Relaxed structures from a DFT study of Pb on Mo's site at the coherent twin boundary on (112) in Mo (Im-3m)

They can include metastable forms and reference structures, such as a clean host or a free molecule. Learned potentials proposed many of the starting structures, and made any amorphous part.

A guest at one site (Mo167Pb), relaxed in r2SCAN with the slip held:
168
Lattice="0 -8.9119 0 8.1861 4.4559 0 0 0 36.1514" pbc="T T T"
Mo 0.903 -6.684 1.215
Mo 3.636 -6.684 1.214
Mo 0.905 -2.228 1.215
Mo 3.633 -2.228 1.215
Mo 6.359 -2.228 1.212
Mo 6.359 2.228 1.218
Mo 2.725 -4.457 2.498
Mo 5.456 -4.453 2.497
Mo 8.181 -4.457 2.5
Mo 2.725 0.001 2.498
Mo 5.456 -0.003 2.497
Mo 8.181 0.001 2.5
Mo 1.823 -6.684 3.777
Mo 1.821 -2.228 3.791
Mo 4.547 -2.228 3.793
Mo 7.275 -2.228 3.78
Mo 4.545 2.228 3.801
Mo 7.275 2.228 3.784
Mo 3.655 -4.464 5.056
Mo 6.373 -4.46 5.073
Mo 0.918 -4.445 5.055
Mo 0.918 -0.011 5.055
Mo 3.655 0.008 5.056
Mo 6.373 0.004 5.073
Mo 2.725 -6.684 6.343
Mo 8.172 -2.228 6.285
Mo 2.727 -2.228 6.354
Mo 5.437 -2.228 6.357
Mo 5.47 2.228 6.36
Mo 8.172 2.228 6.359
Mo 4.559 -4.465 7.616
Mo 7.272 -4.453 7.625
Mo 1.855 -4.403 7.583
Mo 1.855 -0.053 7.583
Mo 4.559 0.009 7.616
Mo 7.272 -0.003 7.625
Pb 0.841 -6.684 8.986
Mo 3.72 -6.684 8.986
Mo 0.904 -2.228 8.986
Mo 3.621 -2.228 8.986
Mo 6.202 -2.228 8.986
Mo 6.389 2.228 8.986
Mo 7.272 -4.453 10.347
Mo 7.272 -0.003 10.347
Mo 4.559 -4.465 10.356
Mo 1.855 -4.403 10.389
Mo 1.855 -0.053 10.389
Mo 4.559 0.009 10.356
Mo 2.725 -6.684 11.629
Mo 2.727 -2.228 11.618
Mo 5.437 -2.228 11.614
Mo 5.47 2.228 11.612
Mo 8.172 2.228 11.613
Mo 8.172 -2.228 11.687
Mo 3.655 -4.464 12.916
Mo 6.373 -4.46 12.899
Mo 0.918 -4.445 12.917
Mo 0.918 -0.011 12.917
Mo 3.655 0.008 12.916
Mo 6.373 0.004 12.899
Mo 1.823 -6.684 14.195
Mo 1.821 -2.228 14.18
Mo 4.547 -2.228 14.179
Mo 7.275 -2.228 14.192
Mo 4.545 2.228 14.171
Mo 7.275 2.228 14.188
Mo 2.725 -4.457 15.474
Mo 5.456 -4.453 15.475
Mo 8.181 -4.457 15.472
Mo 2.725 0.001 15.474
Mo 5.456 -0.003 15.475
Mo 8.181 0.001 15.472
Mo 0.903 -6.684 16.757
Mo 3.636 -6.684 16.758
Mo 0.905 -2.228 16.757
Mo 3.633 -2.228 16.757
Mo 6.359 -2.228 16.76
Mo 6.359 2.228 16.754
Mo 1.815 -4.456 18.039
Mo 4.543 -4.457 18.042
Mo 7.273 -4.456 18.042
Mo 1.815 0 18.039
Mo 4.543 0.001 18.042
Mo 7.273 0.001 18.042
Mo 2.726 -6.684 19.322
Mo 2.726 -2.228 19.323
Mo 5.455 -2.228 19.321
Mo 8.184 -2.228 19.323
Mo 5.454 2.228 19.324
Mo 8.182 2.228 19.321
Mo 0.909 -4.455 20.607
Mo 3.638 -4.455 20.607
Mo 6.366 -4.456 20.607
Mo 0.909 0 20.607
Mo 3.638 -0.001 20.607
Mo 6.366 0 20.607
Mo 1.814 -6.684 21.895
Mo 1.813 -2.228 21.894
Mo 4.543 -2.228 21.895
Mo 7.271 -2.228 21.894
Mo 4.543 2.228 21.894
Mo 7.271 2.228 21.895
Mo 2.721 -4.457 23.172
Mo 5.449 -4.456 23.172
Mo 8.178 -4.456 23.172
Mo 2.721 0.001 23.172
Mo 5.449 0 23.172
Mo 8.178 0 23.172
Mo 0.919 -6.684 24.458
Mo 3.648 -6.684 24.458
Mo 0.92 -2.228 24.456
Mo 3.648 -2.228 24.457
Mo 6.377 -2.228 24.457
Mo 6.376 2.228 24.457
Mo 1.821 -4.456 25.708
Mo 4.55 -4.456 25.708
Mo 7.279 -4.456 25.708
Mo 1.821 0 25.708
Mo 4.55 0 25.708
Mo 7.279 0 25.708
Mo 0.025 -6.684 27.062
Mo 2.755 -6.684 27.062
Mo 0.025 -2.228 27.062
Mo 2.754 -2.228 27.062
Mo 5.483 -2.228 27.062
Mo 5.483 2.228 27.062
Mo 1.821 -4.456 28.416
Mo 4.55 -4.456 28.415
Mo 7.279 -4.456 28.415
Mo 1.821 0 28.416
Mo 4.55 0 28.415
Mo 7.279 0 28.415
Mo 0.919 -6.684 29.666
Mo 3.648 -6.684 29.665
Mo 0.92 -2.228 29.667
Mo 3.648 -2.228 29.667
Mo 6.377 -2.228 29.666
Mo 6.376 2.228 29.667
Mo 2.721 -4.457 30.951
Mo 5.449 -4.456 30.951
Mo 8.178 -4.456 30.951
Mo 2.721 0.001 30.951
Mo 5.449 0 30.951
Mo 8.178 0 30.951
Mo 1.814 -6.684 32.228
Mo 1.813 -2.228 32.229
Mo 4.543 -2.228 32.228
Mo 7.271 -2.228 32.229
Mo 4.543 2.228 32.229
Mo 7.271 2.228 32.228
Mo 0.909 -4.455 33.516
Mo 3.638 -4.455 33.517
Mo 6.366 -4.456 33.516
Mo 0.909 0 33.516
Mo 3.638 -0.001 33.517
Mo 6.366 0 33.516
Mo 2.726 -6.684 34.801
Mo 2.726 -2.228 34.8
Mo 5.455 -2.228 34.803
Mo 8.184 -2.228 34.801
Mo 5.454 2.228 34.8
Mo 8.182 2.228 34.802
Mo 1.815 -4.456 36.084
Mo 4.543 -4.457 36.082
Mo 7.273 -4.456 36.082
Mo 1.815 0 36.084
Mo 4.543 0.001 36.082
Mo 7.273 0.001 36.082

A guest at one site (Mo167Pb), relaxed in r2SCAN with the slip held:
168
Lattice="0 -8.9119 0 8.1861 4.4559 0 0 0 36.1514" pbc="T T T"
Mo 0.903 -6.684 1.216
Mo 3.634 -6.687 1.214
Mo 0.903 -2.228 1.216
Mo 3.634 -2.225 1.214
Mo 6.367 -2.23 1.214
Mo 6.367 2.23 1.214
Mo 2.727 -4.456 2.501
Mo 5.455 -4.456 2.502
Mo 2.728 0 2.488
Mo 5.445 0 2.516
Mo 8.18 0 2.495
Mo 8.185 4.456 2.496
Mo 1.825 -6.67 3.779
Mo 1.825 -2.242 3.779
Mo 4.563 -2.218 3.782
Mo 7.275 -2.221 3.789
Mo 4.563 2.217 3.782
Mo 7.275 2.221 3.789
Mo 0.891 0 5.004
Mo 0.911 -4.456 5.067
Mo 3.66 -4.456 5.058
Mo 6.362 -4.456 5.069
Mo 3.642 0 5.085
Mo 6.413 0 5.077
Mo 2.766 -6.619 6.321
Mo 2.766 -2.293 6.321
Mo 0.002 -6.704 6.382
Mo 0.002 -2.208 6.382
Mo 5.467 -2.227 6.357
Mo 5.467 2.227 6.357
Mo 1.842 -4.456 7.609
Mo 4.572 -4.456 7.63
Mo 7.187 -4.456 7.635
Mo 4.692 0 7.616
Mo 7.319 0 7.622
Pb 1.863 0 7.671
Mo 3.644 -6.677 8.995
Mo 0.857 -6.614 9.042
Mo 0.857 -2.298 9.042
Mo 3.644 -2.235 8.995
Mo 6.348 -2.221 9.015
Mo 6.348 2.221 9.015
Mo 1.801 -4.456 10.348
Mo 4.535 -4.456 10.338
Mo 7.27 -4.456 10.378
Mo 1.813 0 10.432
Mo 4.546 0 10.361
Mo 7.258 0 10.363
Mo 2.723 -6.679 11.627
Mo 2.723 -2.233 11.627
Mo 5.444 -2.228 11.62
Mo 8.165 -2.222 11.617
Mo 5.444 2.228 11.62
Mo 8.165 2.222 11.617
Mo 0.909 -4.456 12.9
Mo 3.633 -4.456 12.888
Mo 6.363 -4.456 12.9
Mo 0.91 0 12.904
Mo 3.641 0 12.908
Mo 6.362 0 12.907
Mo 1.818 -6.682 14.182
Mo 1.818 -2.229 14.182
Mo 4.548 -2.229 14.184
Mo 7.276 -2.23 14.18
Mo 4.548 2.229 14.184
Mo 7.276 2.23 14.18
Mo 2.723 -4.456 15.469
Mo 5.45 -4.456 15.467
Mo 8.18 -4.456 15.475
Mo 2.722 0 15.47
Mo 5.453 0 15.468
Mo 8.181 0 15.47
Mo 0.906 -6.684 16.755
Mo 3.636 -6.685 16.753
Mo 0.906 -2.228 16.755
Mo 3.636 -2.227 16.753
Mo 6.365 -2.227 16.757
Mo 6.365 2.227 16.757
Mo 1.82 -4.456 18.036
Mo 4.549 -4.456 18.037
Mo 7.276 -4.456 18.034
Mo 1.821 0 18.038
Mo 4.547 0 18.037
Mo 7.275 0 18.036
Mo 0.004 -6.684 19.319
Mo 2.732 -6.684 19.319
Mo 0.004 -2.228 19.319
Mo 2.732 -2.228 19.319
Mo 5.461 -2.229 19.318
Mo 5.461 2.229 19.318
Mo 0.915 -4.456 20.603
Mo 3.644 -4.456 20.603
Mo 6.373 -4.456 20.605
Mo 0.915 0 20.603
Mo 3.645 0 20.603
Mo 6.373 0 20.604
Mo 1.821 -6.684 21.892
Mo 1.821 -2.228 21.892
Mo 4.549 -2.228 21.891
Mo 7.278 -2.228 21.891
Mo 4.549 2.228 21.891
Mo 7.278 2.228 21.891
Mo 2.727 -4.456 23.169
Mo 5.456 -4.456 23.168
Mo 2.727 0 23.169
Mo 5.457 0 23.169
Mo 8.185 0 23.169
Mo 8.185 4.456 23.169
Mo 0.925 -6.684 24.453
Mo 3.654 -6.684 24.453
Mo 0.925 -2.228 24.453
Mo 3.654 -2.228 24.453
Mo 6.383 -2.228 24.454
Mo 6.383 2.228 24.454
Mo 1.828 -4.456 25.705
Mo 4.556 -4.456 25.705
Mo 7.284 -4.456 25.705
Mo 1.828 0 25.706
Mo 4.556 0 25.705
Mo 7.285 0 25.707
Mo 0.022 -6.684 27.058
Mo 2.749 -6.684 27.058
Mo 0.022 -2.228 27.058
Mo 2.749 -2.228 27.058
Mo 5.48 -2.228 27.059
Mo 5.48 2.228 27.059
Mo 1.81 -4.456 28.412
Mo 4.54 -4.456 28.413
Mo 7.268 -4.456 28.411
Mo 1.81 0 28.414
Mo 4.542 0 28.412
Mo 7.268 0 28.415
Mo 0.911 -6.684 29.665
Mo 3.64 -6.684 29.663
Mo 0.911 -2.228 29.665
Mo 3.64 -2.227 29.663
Mo 6.368 -2.229 29.664
Mo 6.368 2.229 29.664
Mo 2.712 -4.456 30.95
Mo 5.441 -4.456 30.949
Mo 2.714 0 30.949
Mo 8.17 0 30.95
Mo 8.17 -4.456 30.952
Mo 5.44 0 30.95
Mo 1.808 -6.683 32.226
Mo 1.808 -2.229 32.226
Mo 4.537 -2.229 32.228
Mo 7.264 -2.228 32.226
Mo 4.537 2.229 32.228
Mo 7.264 2.228 32.226
Mo 0.902 -4.456 33.517
Mo 3.631 -4.456 33.514
Mo 6.361 -4.456 33.517
Mo 0.904 0 33.513
Mo 3.63 0 33.516
Mo 6.36 0 33.514
Mo 2.722 -6.685 34.8
Mo 2.722 -2.227 34.8
Mo 5.449 -2.227 34.797
Mo 8.18 -2.228 34.798
Mo 5.449 2.227 34.797
Mo 8.18 2.228 34.798
Mo 1.814 -4.456 36.081
Mo 4.54 -4.456 36.083
Mo 7.268 -4.456 36.078
Mo 1.813 0 36.087
Mo 4.544 0 36.083
Mo 7.265 0 36.086

A guest at one site (Mo167Pb), relaxed in r2SCAN with the slip held:
168
Lattice="0 -8.9119 0 8.1861 4.4559 0 0 0 36.1514" pbc="T T T"
Mo 0.913 -6.684 1.202
Mo 3.631 -6.684 1.227
Mo 0.911 -2.228 1.219
Mo 3.638 -2.228 1.221
Mo 6.368 -2.228 1.216
Mo 6.365 2.228 1.215
Mo 2.739 -4.466 2.492
Mo 5.45 -4.463 2.499
Mo 0.002 -4.441 2.49
Mo 0.002 -0.014 2.49
Mo 2.739 0.01 2.492
Mo 5.45 0.008 2.499
Mo 7.254 -2.228 3.713
Mo 1.821 -6.684 3.797
Mo 1.83 -2.228 3.79
Mo 4.532 -2.228 3.794
Mo 4.577 2.228 3.8
Mo 7.26 2.228 3.79
Mo 0.941 -4.383 5.033
Mo 0.941 -0.072 5.033
Mo 3.649 -4.453 5.07
Mo 6.371 -4.449 5.091
Mo 3.649 -0.003 5.07
Mo 6.371 -0.007 5.091
Mo 2.809 -6.684 6.352
Mo 2.709 -2.228 6.384
Mo 5.354 -2.228 6.38
Pb 8.178 -2.228 6.401
Mo 5.439 2.228 6.371
Mo 8.168 2.228 6.371
Mo 1.809 -4.459 7.623
Mo 4.529 -4.459 7.649
Mo 1.809 0.003 7.623
Mo 4.529 0.003 7.649
Mo 7.224 -4.535 7.69
Mo 7.224 0.079 7.69
Mo 3.634 -6.684 9.008
Mo 0.912 -2.228 9.01
Mo 3.601 -2.228 9
Mo 6.327 -2.228 9.014
Mo 6.346 2.228 9.001
Mo 0.941 -6.684 9.071
Mo 1.834 -4.456 10.358
Mo 4.555 -4.461 10.36
Mo 7.291 -4.455 10.376
Mo 1.834 0 10.358
Mo 4.555 0.005 10.36
Mo 7.291 -0.001 10.376
Mo 0.001 -6.684 11.622
Mo 2.73 -6.684 11.623
Mo 2.725 -2.228 11.614
Mo 5.461 -2.228 11.595
Mo 5.455 2.228 11.621
Mo 8.181 2.228 11.606
Mo 0.926 -4.456 12.902
Mo 3.653 -4.452 12.899
Mo 6.381 -4.454 12.899
Mo 0.926 0 12.902
Mo 3.653 -0.004 12.899
Mo 6.381 -0.002 12.899
Mo 1.825 -6.684 14.178
Mo 1.824 -2.228 14.178
Mo 4.554 -2.228 14.18
Mo 7.281 -2.228 14.175
Mo 4.554 2.228 14.181
Mo 7.284 2.228 14.178
Mo 2.729 -4.456 15.467
Mo 5.456 -4.456 15.467
Mo 2.729 0 15.467
Mo 5.456 0 15.467
Mo 8.185 0.001 15.469
Mo 8.185 4.455 15.469
Mo 3.637 -2.228 16.749
Mo 0.908 -6.684 16.751
Mo 3.637 -6.684 16.751
Mo 0.909 -2.228 16.751
Mo 6.366 -2.228 16.751
Mo 6.365 2.228 16.751
Mo 1.818 -4.455 18.034
Mo 4.547 -4.456 18.033
Mo 7.275 -4.455 18.034
Mo 1.818 -0.001 18.034
Mo 4.547 0 18.033
Mo 7.275 0 18.034
Mo 2.727 -6.684 19.317
Mo 2.727 -2.228 19.316
Mo 5.455 -2.228 19.316
Mo 8.184 -2.228 19.316
Mo 5.455 2.228 19.316
Mo 8.184 2.228 19.316
Mo 0.907 -4.456 20.601
Mo 3.636 -4.456 20.601
Mo 6.365 -4.456 20.601
Mo 0.907 0 20.601
Mo 3.636 0 20.601
Mo 6.365 0 20.601
Mo 1.811 -6.684 21.889
Mo 1.811 -2.228 21.889
Mo 4.54 -2.228 21.89
Mo 7.268 -2.228 21.89
Mo 4.54 2.228 21.89
Mo 7.268 2.228 21.889
Mo 2.716 -4.456 23.166
Mo 5.445 -4.456 23.167
Mo 8.173 -4.456 23.167
Mo 2.716 0 23.166
Mo 5.445 0 23.167
Mo 8.173 0 23.167
Mo 0.912 -6.684 24.451
Mo 3.641 -6.684 24.451
Mo 0.912 -2.228 24.451
Mo 3.641 -2.228 24.451
Mo 6.37 -2.228 24.452
Mo 6.37 2.228 24.452
Mo 1.812 -4.456 25.703
Mo 4.54 -4.456 25.703
Mo 7.27 -4.457 25.704
Mo 1.812 0 25.703
Mo 4.54 0 25.703
Mo 7.27 0.001 25.704
Mo 0.011 -6.684 27.057
Mo 2.74 -6.684 27.058
Mo 0.012 -2.228 27.057
Mo 2.74 -2.228 27.056
Mo 5.468 -2.228 27.057
Mo 5.47 2.228 27.058
Mo 1.82 -4.457 28.409
Mo 4.55 -4.455 28.411
Mo 7.277 -4.455 28.412
Mo 1.82 0.001 28.409
Mo 4.55 -0.001 28.411
Mo 7.277 -0.001 28.412
Mo 0.923 -6.684 29.665
Mo 3.65 -6.684 29.664
Mo 0.921 -2.228 29.664
Mo 3.649 -2.228 29.664
Mo 6.378 -2.228 29.666
Mo 6.378 2.228 29.663
Mo 5.454 -4.456 30.949
Mo 5.454 0 30.949
Mo 8.184 0.001 30.948
Mo 8.184 4.455 30.948
Mo 2.727 -4.454 30.95
Mo 2.727 -0.002 30.95
Mo 1.819 -6.684 32.226
Mo 1.819 -2.228 32.226
Mo 4.551 -2.228 32.229
Mo 7.278 -2.228 32.224
Mo 4.549 2.228 32.226
Mo 7.276 2.228 32.228
Mo 0.916 -4.457 33.515
Mo 3.643 -4.456 33.512
Mo 6.375 -4.457 33.512
Mo 0.916 0.001 33.515
Mo 3.643 0 33.512
Mo 6.375 0.001 33.512
Mo 0.003 -6.684 34.804
Mo 2.736 -6.684 34.801
Mo 0.006 -2.228 34.801
Mo 2.734 -2.228 34.799
Mo 5.459 -2.228 34.795
Mo 5.458 2.228 34.802
Mo 1.824 -4.458 36.082
Mo 4.557 -4.454 36.081
Mo 7.279 -4.455 36.085
Mo 1.824 0.002 36.082
Mo 4.557 -0.002 36.081
Mo 7.279 -0.001 36.085

A guest at one site (Mo167Pb), relaxed in r2SCAN with the slip held:
168
Lattice="0 -8.9119 0 8.1861 4.4559 0 0 0 36.1514" pbc="T T T"
Pb 0.911 -6.684 1.237
Mo 3.732 -6.684 1.228
Mo 0.91 -2.228 1.235
Mo 3.641 -2.228 1.24
Mo 6.277 -2.228 1.236
Mo 6.363 2.228 1.225
Mo 2.732 -4.463 2.526
Mo 5.451 -4.459 2.537
Mo 2.732 0.007 2.526
Mo 5.451 0.003 2.537
Mo 8.154 0.079 2.567
Mo 8.154 4.377 2.567
Mo 1.841 -2.228 3.83
Mo 4.528 -2.228 3.818
Mo 7.286 -2.228 3.823
Mo 4.574 2.228 3.832
Mo 7.274 2.228 3.828
Mo 1.851 -6.684 3.905
Mo 0.919 -4.444 5.118
Mo 3.655 -4.448 5.111
Mo 6.369 -4.446 5.114
Mo 0.919 -0.012 5.118
Mo 3.655 -0.008 5.111
Mo 6.369 -0.01 5.114
Mo 2.725 -6.684 6.398
Mo 2.727 -2.228 6.394
Mo 5.463 -2.228 6.381
Mo 8.177 -2.228 6.407
Mo 5.455 2.228 6.387
Mo 8.18 2.228 6.389
Mo 1.824 -4.457 7.646
Mo 4.549 -4.456 7.647
Mo 7.278 -4.454 7.65
Mo 1.824 0.001 7.646
Mo 4.549 0 7.647
Mo 7.278 -0.002 7.65
Mo 0.899 -6.684 9.001
Mo 3.631 -6.684 9.005
Mo 0.898 -2.228 9.003
Mo 3.628 -2.228 8.997
Mo 6.354 -2.228 9
Mo 6.357 2.228 9.005
Mo 1.823 -4.454 10.356
Mo 4.554 -4.456 10.359
Mo 7.281 -4.456 10.357
Mo 1.823 -0.002 10.356
Mo 4.554 0 10.359
Mo 7.281 0 10.357
Mo 2.722 -6.684 11.606
Mo 2.724 -2.228 11.608
Mo 5.451 -2.228 11.608
Mo 8.18 -2.228 11.608
Mo 5.452 2.228 11.608
Mo 8.18 2.228 11.608
Mo 0.92 -4.455 12.893
Mo 3.648 -4.456 12.893
Mo 6.377 -4.456 12.894
Mo 0.92 -0.001 12.893
Mo 3.648 0 12.893
Mo 6.377 0 12.894
Mo 1.824 -6.684 14.17
Mo 1.824 -2.228 14.17
Mo 4.553 -2.228 14.17
Mo 7.282 -2.228 14.17
Mo 4.553 2.228 14.17
Mo 7.282 2.228 14.17
Mo -0.001 -4.456 15.459
Mo 2.728 -4.456 15.459
Mo 5.456 -4.456 15.459
Mo -0.001 0 15.459
Mo 2.728 0 15.459
Mo 5.456 0 15.459
Mo 0.909 -6.684 16.744
Mo 3.638 -6.684 16.743
Mo 0.909 -2.228 16.743
Mo 3.637 -2.228 16.743
Mo 6.366 -2.228 16.743
Mo 6.367 2.228 16.743
Mo 1.819 -4.456 18.026
Mo 4.548 -4.456 18.026
Mo 7.277 -4.456 18.026
Mo 1.819 0 18.026
Mo 4.548 0 18.026
Mo 7.277 0 18.026
Mo 0.001 -6.684 19.308
Mo 2.729 -6.684 19.308
Mo 0.001 -2.228 19.308
Mo 2.73 -2.228 19.308
Mo 5.458 -2.228 19.308
Mo 5.458 2.228 19.308
Mo 0.911 -4.456 20.593
Mo 3.639 -4.456 20.592
Mo 6.368 -4.456 20.593
Mo 0.911 0 20.593
Mo 3.639 0 20.592
Mo 6.368 0 20.593
Mo 1.814 -6.684 21.881
Mo 1.814 -2.228 21.881
Mo 4.543 -2.228 21.881
Mo 7.272 -2.228 21.881
Mo 4.543 2.228 21.881
Mo 7.272 2.228 21.882
Mo 2.719 -4.456 23.159
Mo 5.448 -4.456 23.158
Mo 8.176 -4.456 23.158
Mo 2.719 0 23.159
Mo 5.448 0 23.158
Mo 8.176 0 23.158
Mo 0.914 -6.684 24.444
Mo 3.643 -6.684 24.443
Mo 0.914 -2.228 24.444
Mo 3.643 -2.228 24.444
Mo 6.372 -2.228 24.444
Mo 6.373 2.228 24.444
Mo 1.814 -4.455 25.696
Mo 4.543 -4.456 25.695
Mo 7.271 -4.456 25.695
Mo 1.814 -0.001 25.696
Mo 4.543 0 25.695
Mo 7.271 0 25.695
Mo 0.011 -6.684 27.049
Mo 2.737 -6.684 27.048
Mo 2.74 -2.228 27.05
Mo 5.467 2.228 27.049
Mo 0.01 -2.228 27.052
Mo 5.469 -2.228 27.051
Mo 1.813 -4.457 28.404
Mo 4.541 -4.458 28.399
Mo 7.272 -4.457 28.401
Mo 1.813 0.001 28.404
Mo 4.541 0.002 28.399
Mo 7.272 0.001 28.401
Mo 0.912 -6.684 29.658
Mo 3.646 -6.684 29.657
Mo 0.916 -2.228 29.657
Mo 3.643 -2.228 29.655
Mo 6.368 -2.228 29.651
Mo 6.369 2.228 29.66
Mo 2.721 -4.459 30.94
Mo 5.452 -4.454 30.941
Mo 8.175 -4.455 30.943
Mo 2.721 0.003 30.94
Mo 5.452 -0.002 30.941
Mo 8.175 0 30.943
Mo 1.816 -6.684 32.207
Mo 1.814 -2.228 32.225
Mo 4.539 -2.228 32.226
Mo 7.269 -2.228 32.219
Mo 4.533 2.228 32.232
Mo 7.268 2.228 32.22
Mo 3.647 -4.465 33.502
Mo 6.36 -4.465 33.505
Mo 0.911 -4.444 33.5
Mo 0.911 -0.012 33.5
Mo 3.647 0.009 33.502
Mo 6.36 0.009 33.505
Mo 8.159 -2.228 34.718
Mo 2.724 -6.684 34.804
Mo 2.736 -2.228 34.799
Mo 5.437 -2.228 34.795
Mo 5.483 2.228 34.806
Mo 8.17 2.228 34.794
Mo 1.85 -4.38 36.049
Mo 1.85 -0.076 36.049
Mo 4.555 -4.454 36.082
Mo 7.275 -4.449 36.095
Mo 4.555 -0.002 36.082
Mo 7.275 -0.007 36.095

A guest at one site (Mo167Pb), relaxed in r2SCAN with the slip held:
168
Lattice="0 -8.9119 0 8.1861 4.4559 0 0 0 36.1514" pbc="T T T"
Mo 3.639 -6.692 1.238
Mo 3.639 -2.22 1.238
Mo 6.36 -2.225 1.249
Mo 6.36 2.225 1.249
Mo 0.877 -6.607 1.284
Mo 0.877 -2.304 1.284
Mo 2.744 -4.456 2.54
Mo 5.431 -4.456 2.529
Mo 0.003 0 2.533
Mo 5.476 0 2.54
Mo 8.179 0 2.538
Mo 2.752 0 2.616
Mo 1.822 -6.672 3.839
Mo 1.822 -2.239 3.839
Mo 4.56 -2.235 3.832
Mo 7.272 -2.236 3.836
Mo 4.56 2.235 3.832
Mo 7.272 2.236 3.836
Mo 0.917 -4.456 5.102
Mo 3.649 -4.456 5.106
Mo 6.386 -4.456 5.095
Mo 0.915 0 5.118
Mo 3.652 0 5.108
Mo 6.378 0 5.102
Mo 2.722 -6.684 6.391
Mo 2.722 -2.228 6.391
Mo 5.446 -2.228 6.395
Mo 8.177 -2.231 6.396
Mo 5.446 2.228 6.395
Mo 8.177 2.231 6.396
Mo 1.822 -4.456 7.646
Mo 4.556 -4.456 7.642
Mo 7.278 -4.456 7.645
Mo 1.827 0 7.639
Mo 7.278 0 7.648
Mo 4.551 0 7.653
Mo 0.899 -6.685 9.001
Mo 3.627 -6.682 9.003
Mo 0.899 -2.227 9.001
Mo 3.627 -2.23 9.003
Mo 6.357 -2.227 9.004
Mo 6.357 2.227 9.004
Mo 1.827 -4.456 10.356
Mo 4.553 -4.456 10.353
Mo 7.282 -4.456 10.356
Mo 1.826 0 10.354
Mo 4.556 0 10.356
Mo 7.286 0 10.356
Mo 2.725 -6.685 11.606
Mo 2.725 -2.227 11.606
Mo 5.454 -2.228 11.607
Mo 8.182 -2.228 11.606
Mo 5.454 2.228 11.607
Mo 8.182 2.228 11.606
Mo 0.921 -4.456 12.892
Mo 3.649 -4.456 12.892
Mo 6.378 -4.456 12.891
Mo 0.921 0 12.891
Mo 3.649 0 12.892
Mo 6.378 0 12.892
Mo 1.825 -6.684 14.168
Mo 1.825 -2.228 14.168
Mo 4.554 -2.228 14.169
Mo 7.283 -2.228 14.169
Mo 4.554 2.228 14.169
Mo 7.283 2.228 14.169
Mo 0 -4.456 15.457
Mo 2.728 -4.456 15.458
Mo 5.457 -4.456 15.458
Mo -0.001 0 15.457
Mo 2.728 0 15.457
Mo 5.457 0 15.457
Mo 0.909 -6.684 16.742
Mo 3.638 -6.684 16.741
Mo 0.909 -2.228 16.742
Mo 3.638 -2.228 16.741
Mo 6.367 -2.228 16.742
Mo 6.367 2.228 16.742
Mo 1.819 -4.456 18.024
Mo 4.548 -4.456 18.024
Mo 7.276 -4.456 18.024
Mo 1.819 0 18.024
Mo 4.548 0 18.024
Mo 7.277 0 18.024
Mo 0 -6.684 19.306
Mo 2.729 -6.684 19.306
Mo 0 -2.228 19.306
Mo 2.729 -2.228 19.306
Mo 5.458 -2.228 19.306
Mo 5.458 2.228 19.306
Mo 0.91 -4.456 20.59
Mo 3.639 -4.456 20.591
Mo 6.367 -4.456 20.591
Mo 0.91 0 20.59
Mo 3.639 0 20.591
Mo 6.368 0 20.59
Mo 1.813 -6.684 21.879
Mo 1.813 -2.228 21.879
Mo 4.542 -2.228 21.879
Mo 7.271 -2.228 21.879
Mo 4.542 2.228 21.879
Mo 7.271 2.228 21.879
Mo 2.717 -4.456 23.155
Mo 5.446 -4.456 23.155
Mo 8.175 -4.456 23.155
Mo 2.717 0 23.157
Mo 5.446 0 23.156
Mo 8.175 0 23.156
Mo 0.913 -6.685 24.442
Mo 3.642 -6.683 24.441
Mo 0.913 -2.227 24.442
Mo 3.642 -2.228 24.441
Mo 6.371 -2.228 24.44
Mo 6.371 2.228 24.44
Mo 1.812 -4.456 25.691
Mo 4.538 -4.456 25.692
Mo 7.268 -4.456 25.692
Mo 1.812 0 25.694
Mo 4.542 0 25.692
Mo 7.271 0 25.695
Mo 0.011 -6.682 27.044
Mo 2.739 -6.685 27.047
Mo 0.011 -2.23 27.044
Mo 2.739 -2.227 27.047
Mo 5.467 -2.229 27.044
Mo 5.467 2.229 27.044
Mo 1.817 -4.456 28.401
Mo 4.546 -4.456 28.4
Mo 7.273 -4.456 28.395
Mo 1.811 0 28.409
Mo 4.547 0 28.402
Mo 7.268 0 28.406
Mo 0.916 -6.684 29.656
Mo 3.647 -6.687 29.652
Mo 0.916 -2.228 29.656
Mo 3.647 -2.225 29.652
Mo 6.378 -2.228 29.653
Mo 6.378 2.228 29.653
Mo 2.721 -4.456 30.945
Mo 5.446 -4.456 30.946
Mo 8.172 -4.456 30.94
Mo 2.723 0 30.93
Mo 8.175 0 30.941
Mo 5.439 0 30.952
Mo 1.816 -6.672 32.208
Mo 1.816 -2.239 32.208
Mo 4.553 -2.22 32.212
Mo 7.264 -2.221 32.216
Mo 4.553 2.22 32.212
Mo 7.264 2.221 32.216
Mo 0.886 0 33.432
Mo 0.894 -4.456 33.507
Mo 3.646 -4.456 33.51
Mo 6.349 -4.456 33.508
Mo 3.635 0 33.515
Mo 6.394 0 33.519
Mo -0.001 -6.692 34.809
Mo 2.761 -6.607 34.764
Mo 2.761 -2.304 34.764
Mo -0.001 -2.22 34.809
Mo 5.464 -2.231 34.798
Mo 5.464 2.231 34.798
Mo 1.819 -4.456 36.1
Mo 4.55 -4.456 36.106
Mo 7.186 -4.456 36.105
Pb 1.819 0 36.1
Mo 4.638 0 36.094
Mo 7.274 0 36.093
